Relaxed crystal structures

PbBeF4 (Pnma), relaxed in r2SCAN+rVV10:
{"group": "Pnma", "cell": {"a": 8.39, "b": 5.227, "c": 6.776}, "sites": [["Pb", "4c", 0.1908, 0.25, 0.1648], ["Be", "4c", 0.0595, 0.25, 0.6845], ["F", "4c", 0.8919, 0.25, 0.596], ["F", "4c", 0.1971, 0.25, 0.5347], ["F", "8d", 0.0794, 0.0095, 0.816]]}

SrPbF4 (P4/mmm), relaxed in r2SCAN+rVV10:
{"group": "P4/mmm", "cell": {"a": 4.118, "c": 5.838}, "sites": [["Sr", "1a", 0, 0, 0], ["Pb", "1d", 0.5, 0.5, 0.5], ["F", "4i", 0, 0.5, 0.2441]]}

CaPbCdF6 (P3m1), relaxed in r2SCAN+rVV10:
{"group": "P3m1", "cell": {"a": 3.935, "c": 9.633}, "sites": [["Ca", "1a", 0, 0, 0], ["Cd", "1b", "1/3", "2/3", 0.3123], ["Pb", "1c", "2/3", "1/3", 0.6529], ["F", "1a", 0, 0, 0.239], ["F", "1a", 0, 0, 0.757], ["F", "1b", "1/3", "2/3", 0.0768], ["F", "1b", "1/3", "2/3", 0.5504], ["F", "1c", "2/3", "1/3", 0.388], ["F", "1c", "2/3", "1/3", 0.9238]]}

CaPbCdF6 (P-3m1), relaxed in r2SCAN+rVV10:
{"group": "P-3m1", "cell": {"a": 3.937, "c": 19.238}, "sites": [["Cd", "2d", "1/3", "2/3", 0.0768], ["Pb", "2c", 0, 0, 0.2474], ["Ca", "2d", "1/3", "2/3", 0.5791], ["F", "2d", "1/3", "2/3", 0.9596], ["F", "2d", "1/3", "2/3", 0.1958], ["F", "2c", 0, 0, 0.1144], ["F", "2c", 0, 0, 0.3824], ["F", "2d", "1/3", "2/3", 0.7009], ["F", "2d", "1/3", "2/3", 0.4592]]}

SrPbCdF6 (P-3m1), relaxed in r2SCAN+rVV10:
{"group": "P-3m1", "cell": {"a": 4.032, "c": 19.509}, "sites": [["Cd", "2d", "1/3", "2/3", 0.0736], ["Pb", "2c", 0, 0, 0.237], ["Sr", "2d", "1/3", "2/3", 0.5861], ["F", "2d", "1/3", "2/3", 0.9599], ["F", "2d", "1/3", "2/3", 0.1888], ["F", "2c", 0, 0, 0.1085], ["F", "2c", 0, 0, 0.3704], ["F", "2d", "1/3", "2/3", 0.7155], ["F", "2d", "1/3", "2/3", 0.4578]]}

CaPbCdF6 (P4/nmm), relaxed in r2SCAN+rVV10:
{"group": "P4/nmm", "origin": 2, "cell": {"a": 3.899, "c": 16.938}, "sites": [["Cd", "2c", 0.25, 0.25, 0.0775], ["Ca", "2c", 0.25, 0.25, 0.7658], ["Pb", "2c", 0.25, 0.25, 0.4065], ["F", "2a", 0.75, 0.25, 0], ["F", "4f", 0.75, 0.25, 0.1557], ["F", "4f", 0.75, 0.25, 0.3134], ["F", "2b", 0.75, 0.25, 0.5]]}
